Relaxed structures: Im-3m Cs(110) on Fm-3m Cu(110)

2 cells of Cs(110) on 6 of Cu(110), with [001] along [1-1-1]; the film is strained by +0.4% and +0.4% in the plane and −0.2% along its normal. The learned potential PET-MAD placed the film on the substrate, for up to three pairs of terminations. DFT then relaxed up to 6 Å on each side of the interface, with the rest of the substrate held and the rest of the film rigid, and the same atoms of each slab alone.

The interface (Cs6Cu60), relaxed in r2SCAN+rVV10:
66
Lattice="5.0479 3.5694 0 -5.0479 7.1388 0 0 0 35.84" pbc="T T F"
Cu -1.258 1.783 6.663
Cu 1.266 1.783 6.663
Cu -3.782 5.352 6.663
Cu -1.258 5.352 6.663
Cu 1.266 5.352 6.663
Cu -1.258 8.921 6.663
Cu -2.52 3.568 7.799
Cu 0.004 3.568 7.799
Cu 2.528 3.568 7.799
Cu -5.044 7.137 7.799
Cu -2.52 7.137 7.799
Cu 0.004 7.137 7.799
Cu -1.257 1.785 9.096
Cu 1.267 1.785 9.096
Cu -3.781 5.354 9.096
Cu -1.257 5.354 9.096
Cu 1.267 5.354 9.096
Cu -1.257 8.924 9.096
Cu 0.001 0 10.331
Cu -2.523 3.569 10.331
Cu 0.001 3.569 10.331
Cu 2.525 3.569 10.331
Cu -2.523 7.139 10.331
Cu 0.001 7.139 10.331
Cu -1.262 1.785 11.569
Cu 1.262 1.785 11.569
Cu -3.786 5.354 11.569
Cu -1.262 5.354 11.569
Cu 1.262 5.354 11.569
Cu -1.262 8.924 11.569
Cu -2.526 3.574 12.826
Cu -0.001 3.575 12.814
Cu 2.521 3.569 12.819
Cu -2.526 7.134 12.827
Cu -0.002 7.139 12.823
Cu -0.003 10.703 12.815
Cu 1.259 1.781 14.073
Cu -1.268 5.356 14.095
Cu 1.259 5.361 14.088
Cu 3.779 5.358 14.073
Cu -1.27 8.918 14.088
Cu 1.258 8.923 14.095
Cu -0.012 3.57 15.284
Cu 2.518 3.57 15.3
Cu 5.046 3.57 15.286
Cu -2.521 7.131 15.332
Cu -0.006 7.139 15.314
Cu 2.507 7.148 15.331
Cu 1.297 1.789 16.593
Cu 1.229 5.334 16.649
Cu 3.735 5.352 16.593
Cu -1.279 5.335 16.677
Cu -3.788 5.373 16.679
Cu -1.246 8.945 16.651
Cu 0.003 0.103 17.699
Cu -0.022 3.469 17.697
Cu -0.01 7.137 17.748
Cu 2.515 3.571 17.769
Cu 2.491 7.112 17.808
Cu -2.511 7.166 17.808
Cs 0.129 4.879 20.468
Cs -0.153 9.38 20.462
Cs 1.974 1.483 24.892
Cs 1.974 6.837 24.892
Cs 4.5 3.266 29.234
Cs -0.548 5.051 29.234

The strained slab of Im-3m Cs(110) alone (Cs6), relaxed in r2SCAN+rVV10:
6
Lattice="5.0479 3.5694 0 -5.0479 7.1388 0 0 0 22.4" pbc="T T F"
Cs 4.518 3.372 6.818
Cs -0.597 5.163 6.892
Cs 1.944 1.492 11.24
Cs 1.944 6.846 11.24
Cs 4.469 3.276 15.582
Cs -0.579 5.06 15.582
